Relaxed structures from a DFT study of CO adsorbed on Si-terminated C49-TiSi2(021) (axes a < c < b)

They can include metastable forms and reference structures, such as a clean host or a free molecule. Learned potentials proposed many of the starting structures, and made any amorphous part.

A slab (COSi60Ti30), relaxed in rev-vdW-DF2 with the first 50 atoms held:
92
Lattice="11.7086 0 0 -1.6479 11.592 0 0 0 25" pbc="T T F"
Si 1.822 2.099 6
Si 10.859 4.418 6
Si 8.188 6.736 6
Si 5.517 9.055 6
Si 2.845 11.373 6
Si 8.806 2.053 6.371
Si 6.135 4.371 6.371
Si 3.464 6.689 6.371
Si 0.793 9.008 6.371
Si 9.83 11.326 6.371
Ti 7.108 0.096 7.026
Ti 4.437 2.414 7.026
Ti 1.766 4.732 7.026
Ti -0.906 7.051 7.026
Ti 8.132 9.369 7.026
Ti 11.299 2.226 7.299
Ti 8.627 4.544 7.299
Ti 5.956 6.863 7.299
Ti 3.285 9.181 7.299
Ti 0.614 11.499 7.299
Si 9.6 0.269 7.954
Si 6.929 2.587 7.954
Si 4.258 4.906 7.954
Si 1.586 7.224 7.954
Si -1.085 9.543 7.954
Si 4.876 0.222 8.325
Si 2.205 2.541 8.325
Si -0.466 4.859 8.325
Si 8.571 7.177 8.325
Si 5.9 9.496 8.325
Si 0.732 0.844 9.162
Si 9.77 3.162 9.162
Si 7.098 5.481 9.162
Si 4.427 7.799 9.162
Si 1.756 10.117 9.162
Si 7.717 0.797 9.533
Si 5.045 3.115 9.533
Si 2.374 5.434 9.533
Si -0.297 7.752 9.533
Si 8.74 10.07 9.533
Ti 3.347 1.158 10.188
Ti 0.676 3.477 10.188
Ti 9.713 5.795 10.188
Ti 7.042 8.114 10.188
Ti 4.371 10.432 10.188
Ti 10.209 0.97 10.46
Ti 7.538 3.289 10.46
Ti 4.866 5.607 10.46
Ti 2.195 7.926 10.46
Ti -0.476 10.244 10.46
Si 5.835 1.341 11.135
Si 3.178 3.647 11.135
Si 0.492 5.982 11.126
Si 9.534 8.287 11.133
Si 6.877 10.603 11.126
Si 1.161 1.316 11.535
Si 10.19 3.641 11.516
Si 7.514 5.959 11.515
Si 4.842 8.283 11.516
Si 2.163 10.608 11.535
Si 8.72 1.95 12.327
Si 6.043 4.264 12.321
Si 3.374 6.59 12.327
Si 0.699 8.916 12.335
Si 9.752 11.22 12.335
Si 3.93 1.83 12.84
Si 1.251 4.166 12.759
Si 10.286 6.453 12.808
Si 7.612 8.773 12.808
Si 4.972 11.098 12.759
Ti 11.258 2.175 13.348
Ti 8.575 4.485 13.334
Ti 5.904 6.803 13.334
Ti 3.241 9.134 13.348
Ti 0.571 11.451 13.514
Ti 6.469 2.048 13.611
Ti 3.789 4.374 13.611
Ti 1.117 6.683 13.606
Ti 10.137 8.982 13.587
Ti 7.482 11.32 13.606
Si 4.895 0.094 14.363
Si 2.076 2.541 14.363
Si -0.532 4.749 14.353
Si 8.476 7.067 14.355
Si 5.8 9.415 14.353
Si 8.89 2.144 14.643
Si 6.214 4.461 14.634
Si 3.543 6.785 14.643
Si 0.852 9.054 14.655
Si 9.867 11.391 14.655
C 2.362 0.024 15.578
O 2.443 0.117 16.735

A slab (COSi60Ti30), relaxed in rev-vdW-DF2 with the first 50 atoms held:
92
Lattice="11.7086 0 0 -1.6479 11.592 0 0 0 25" pbc="T T F"
Si 1.822 2.099 6
Si 10.859 4.418 6
Si 8.188 6.736 6
Si 5.517 9.055 6
Si 2.845 11.373 6
Si 8.806 2.053 6.371
Si 6.135 4.371 6.371
Si 3.464 6.689 6.371
Si 0.793 9.008 6.371
Si 9.83 11.326 6.371
Ti 7.108 0.096 7.026
Ti 4.437 2.414 7.026
Ti 1.766 4.732 7.026
Ti -0.906 7.051 7.026
Ti 8.132 9.369 7.026
Ti 11.299 2.226 7.299
Ti 8.627 4.544 7.299
Ti 5.956 6.863 7.299
Ti 3.285 9.181 7.299
Ti 0.614 11.499 7.299
Si 9.6 0.269 7.954
Si 6.929 2.587 7.954
Si 4.258 4.906 7.954
Si 1.586 7.224 7.954
Si -1.085 9.543 7.954
Si 4.876 0.222 8.325
Si 2.205 2.541 8.325
Si -0.466 4.859 8.325
Si 8.571 7.177 8.325
Si 5.9 9.496 8.325
Si 0.732 0.844 9.162
Si 9.77 3.162 9.162
Si 7.098 5.481 9.162
Si 4.427 7.799 9.162
Si 1.756 10.117 9.162
Si 7.717 0.797 9.533
Si 5.045 3.115 9.533
Si 2.374 5.434 9.533
Si -0.297 7.752 9.533
Si 8.74 10.07 9.533
Ti 3.347 1.158 10.188
Ti 0.676 3.477 10.188
Ti 9.713 5.795 10.188
Ti 7.042 8.114 10.188
Ti 4.371 10.432 10.188
Ti 10.209 0.97 10.46
Ti 7.538 3.289 10.46
Ti 4.866 5.607 10.46
Ti 2.195 7.926 10.46
Ti -0.476 10.244 10.46
Si 5.841 1.342 11.13
Si 3.172 3.653 11.133
Si 0.499 5.973 11.133
Si 9.544 8.291 11.13
Si 6.865 10.608 11.133
Si 1.138 1.317 11.515
Si 10.181 3.631 11.515
Si 7.515 5.957 11.51
Si 4.837 8.271 11.514
Si 2.169 10.597 11.51
Si 8.711 1.929 12.333
Si 6.043 4.266 12.322
Si 3.368 6.578 12.322
Si 0.701 8.902 12.322
Si 9.722 11.214 12.333
Si 3.922 1.825 12.811
Si 1.255 4.144 12.805
Si 10.293 6.458 12.811
Si 7.641 8.774 12.804
Si 4.94 11.118 12.804
Ti 8.58 4.492 13.336
Ti 5.916 6.802 13.34
Ti 3.231 9.133 13.34
Ti 0.569 11.446 13.336
Ti 11.25 2.169 13.355
Ti 6.457 2.06 13.612
Ti 3.789 4.366 13.608
Ti 1.118 6.684 13.608
Ti 10.168 9.001 13.612
Ti 7.475 11.311 13.674
Si 5.754 9.328 14.258
Si 4.796 0.136 14.369
Si 2.126 2.455 14.365
Si -0.54 4.768 14.365
Si 8.497 7.086 14.369
Si 8.897 2.177 14.644
Si 6.211 4.47 14.639
Si 3.531 6.766 14.64
Si 0.88 9.097 14.639
Si 9.94 11.433 14.644
C 7.298 11.107 15.745
O 7.217 11.014 16.896

A slab (COSi60Ti30), relaxed in rev-vdW-DF2 with the first 50 atoms held:
92
Lattice="11.7086 0 0 -1.6479 11.592 0 0 0 25" pbc="T T F"
Si 1.822 2.099 6
Si 10.859 4.418 6
Si 8.188 6.736 6
Si 5.517 9.055 6
Si 2.845 11.373 6
Si 8.806 2.053 6.371
Si 6.135 4.371 6.371
Si 3.464 6.689 6.371
Si 0.793 9.008 6.371
Si 9.83 11.326 6.371
Ti 7.108 0.096 7.026
Ti 4.437 2.414 7.026
Ti 1.766 4.732 7.026
Ti -0.906 7.051 7.026
Ti 8.132 9.369 7.026
Ti 11.299 2.226 7.299
Ti 8.627 4.544 7.299
Ti 5.956 6.863 7.299
Ti 3.285 9.181 7.299
Ti 0.614 11.499 7.299
Si 9.6 0.269 7.954
Si 6.929 2.587 7.954
Si 4.258 4.906 7.954
Si 1.586 7.224 7.954
Si -1.085 9.543 7.954
Si 4.876 0.222 8.325
Si 2.205 2.541 8.325
Si -0.466 4.859 8.325
Si 8.571 7.177 8.325
Si 5.9 9.496 8.325
Si 0.732 0.844 9.162
Si 9.77 3.162 9.162
Si 7.098 5.481 9.162
Si 4.427 7.799 9.162
Si 1.756 10.117 9.162
Si 7.717 0.797 9.533
Si 5.045 3.115 9.533
Si 2.374 5.434 9.533
Si -0.297 7.752 9.533
Si 8.74 10.07 9.533
Ti 3.347 1.158 10.188
Ti 0.676 3.477 10.188
Ti 9.713 5.795 10.188
Ti 7.042 8.114 10.188
Ti 4.371 10.432 10.188
Ti 10.209 0.97 10.46
Ti 7.538 3.289 10.46
Ti 4.866 5.607 10.46
Ti 2.195 7.926 10.46
Ti -0.476 10.244 10.46
Si 5.843 1.335 11.134
Si 3.171 3.655 11.134
Si 0.506 5.972 11.13
Si 9.536 8.289 11.133
Si 6.865 10.616 11.13
Si 1.144 1.312 11.515
Si 10.186 3.639 11.511
Si 7.508 5.953 11.514
Si 4.841 8.278 11.51
Si 2.162 10.591 11.515
Si 8.715 1.947 12.322
Si 6.039 4.26 12.322
Si 3.373 6.584 12.322
Si 0.684 8.896 12.333
Si 9.734 11.203 12.333
Si 3.926 1.825 12.805
Si 1.255 4.14 12.811
Si 10.312 6.456 12.804
Si 7.611 8.8 12.804
Si 4.945 11.099 12.811
Ti 11.252 2.174 13.337
Ti 8.587 4.484 13.34
Ti 5.902 6.814 13.34
Ti 3.24 9.127 13.337
Ti 0.564 11.443 13.355
Ti 6.46 2.047 13.608
Ti 3.789 4.366 13.608
Ti 1.131 6.683 13.612
Ti 7.481 11.334 13.612
Ti 10.146 8.992 13.674
Si 8.426 7.01 14.259
Si 4.798 0.136 14.365
Si 2.131 2.45 14.365
Si -0.54 4.768 14.369
Si 5.819 9.41 14.369
Si 8.883 2.152 14.639
Si 6.202 4.448 14.641
Si 3.551 6.779 14.639
Si 0.903 9.115 14.644
Si 9.92 11.45 14.644
C 9.972 8.791 15.745
O 9.894 8.699 16.896

A slab (COSi60Ti30), relaxed in rev-vdW-DF2 with the first 50 atoms held:
92
Lattice="11.7086 0 0 -1.6479 11.592 0 0 0 25" pbc="T T F"
Si 1.822 2.099 6
Si 10.859 4.418 6
Si 8.188 6.736 6
Si 5.517 9.055 6
Si 2.845 11.373 6
Si 8.806 2.053 6.371
Si 6.135 4.371 6.371
Si 3.464 6.689 6.371
Si 0.793 9.008 6.371
Si 9.83 11.326 6.371
Ti 7.108 0.096 7.026
Ti 4.437 2.414 7.026
Ti 1.766 4.732 7.026
Ti -0.906 7.051 7.026
Ti 8.132 9.369 7.026
Ti 11.299 2.226 7.299
Ti 8.627 4.544 7.299
Ti 5.956 6.863 7.299
Ti 3.285 9.181 7.299
Ti 0.614 11.499 7.299
Si 9.6 0.269 7.954
Si 6.929 2.587 7.954
Si 4.258 4.906 7.954
Si 1.586 7.224 7.954
Si -1.085 9.543 7.954
Si 4.876 0.222 8.325
Si 2.205 2.541 8.325
Si -0.466 4.859 8.325
Si 8.571 7.177 8.325
Si 5.9 9.496 8.325
Si 0.732 0.844 9.162
Si 9.77 3.162 9.162
Si 7.098 5.481 9.162
Si 4.427 7.799 9.162
Si 1.756 10.117 9.162
Si 7.717 0.797 9.533
Si 5.045 3.115 9.533
Si 2.374 5.434 9.533
Si -0.297 7.752 9.533
Si 8.74 10.07 9.533
Ti 3.347 1.158 10.188
Ti 0.676 3.477 10.188
Ti 9.713 5.795 10.188
Ti 7.042 8.114 10.188
Ti 4.371 10.432 10.188
Ti 10.209 0.97 10.46
Ti 7.538 3.289 10.46
Ti 4.866 5.607 10.46
Ti 2.195 7.926 10.46
Ti -0.476 10.244 10.46
Si 5.841 1.333 11.137
Si 3.197 3.646 11.112
Si 0.489 5.982 11.088
Si 9.539 8.288 11.141
Si 6.864 10.609 11.136
Si 1.144 1.307 11.509
Si 10.157 3.621 11.512
Si 7.496 5.941 11.529
Si 4.846 8.283 11.54
Si 2.178 10.599 11.511
Si 8.695 1.937 12.329
Si 0.705 8.912 12.322
Si 9.732 11.206 12.322
Si 6.004 4.27 12.361
Si 3.404 6.61 12.355
Si 1.277 4.104 12.621
Si 3.923 1.826 12.806
Si 10.307 6.477 12.848
Si 7.616 8.774 12.812
Si 4.946 11.101 12.818
Ti 11.263 2.159 13.342
Ti 0.569 11.43 13.323
Ti 8.588 4.506 13.403
Ti 5.888 6.794 13.398
Ti 3.222 9.143 13.37
Ti 1.163 6.646 13.516
Ti 6.445 2.057 13.623
Ti 3.642 4.374 13.638
Ti 10.162 9.002 13.62
Ti 7.483 11.322 13.608
Si 2.067 2.38 14.301
Si -0.421 4.641 14.273
Si 4.781 0.139 14.363
Si 8.485 7.091 14.372
Si 5.836 9.423 14.377
Si 0.883 9.07 14.64
Si 9.914 11.408 14.64
Si 8.864 2.126 14.652
Si 6.145 4.471 14.684
Si 3.515 6.848 14.825
C 2.272 5.382 14.894
O 0.945 5.465 15.293

A slab (COSi60Ti30), relaxed in rev-vdW-DF2 with the first 50 atoms held:
92
Lattice="11.7086 0 0 -1.6479 11.592 0 0 0 25" pbc="T T F"
Si 1.822 2.099 6
Si 10.859 4.418 6
Si 8.188 6.736 6
Si 5.517 9.055 6
Si 2.845 11.373 6
Si 8.806 2.053 6.371
Si 6.135 4.371 6.371
Si 3.464 6.689 6.371
Si 0.793 9.008 6.371
Si 9.83 11.326 6.371
Ti 7.108 0.096 7.026
Ti 4.437 2.414 7.026
Ti 1.766 4.732 7.026
Ti -0.906 7.051 7.026
Ti 8.132 9.369 7.026
Ti 11.299 2.226 7.299
Ti 8.627 4.544 7.299
Ti 5.956 6.863 7.299
Ti 3.285 9.181 7.299
Ti 0.614 11.499 7.299
Si 9.6 0.269 7.954
Si 6.929 2.587 7.954
Si 4.258 4.906 7.954
Si 1.586 7.224 7.954
Si -1.085 9.543 7.954
Si 4.876 0.222 8.325
Si 2.205 2.541 8.325
Si -0.466 4.859 8.325
Si 8.571 7.177 8.325
Si 5.9 9.496 8.325
Si 0.732 0.844 9.162
Si 9.77 3.162 9.162
Si 7.098 5.481 9.162
Si 4.427 7.799 9.162
Si 1.756 10.117 9.162
Si 7.717 0.797 9.533
Si 5.045 3.115 9.533
Si 2.374 5.434 9.533
Si -0.297 7.752 9.533
Si 8.74 10.07 9.533
Ti 3.347 1.158 10.188
Ti 0.676 3.477 10.188
Ti 9.713 5.795 10.188
Ti 7.042 8.114 10.188
Ti 4.371 10.432 10.188
Ti 10.209 0.97 10.46
Ti 7.538 3.289 10.46
Ti 4.866 5.607 10.46
Ti 2.195 7.926 10.46
Ti -0.476 10.244 10.46
Si 5.84 1.334 11.135
Si 3.168 3.645 11.119
Si 0.51 5.973 11.122
Si 9.537 8.287 11.143
Si 6.864 10.617 11.13
Si 1.154 1.337 11.519
Si 10.175 3.642 11.511
Si 7.476 5.926 11.489
Si 4.859 8.27 11.529
Si 2.183 10.601 11.517
Si 8.709 1.959 12.337
Si 6.013 4.248 12.344
Si 3.374 6.583 12.316
Si 0.717 8.906 12.315
Si 9.741 11.244 12.32
Si 3.926 1.819 12.801
Si 1.241 4.138 12.786
Si 10.31 6.457 12.787
Si 7.617 8.826 12.78
Si 4.946 11.096 12.806
Ti 11.239 2.188 13.344
Ti 3.249 9.115 13.348
Ti 0.572 11.452 13.333
Ti 8.521 4.53 13.4
Ti 5.971 6.779 13.43
Ti 6.462 2.023 13.607
Ti 3.748 4.351 13.553
Ti 1.113 6.688 13.611
Ti 10.198 9.06 13.584
Ti 7.481 11.34 13.609
Si 2.103 2.437 14.343
Si 4.785 0.116 14.353
Si -0.507 4.741 14.35
Si 5.812 9.428 14.373
Si 8.679 7.287 14.471
Si 3.546 6.726 14.633
Si 0.894 9.112 14.628
Si 9.914 11.441 14.636
Si 8.868 2.161 14.66
Si 6.023 4.317 14.755
C 7.618 5.834 14.765
O 6.476 5.838 15.563
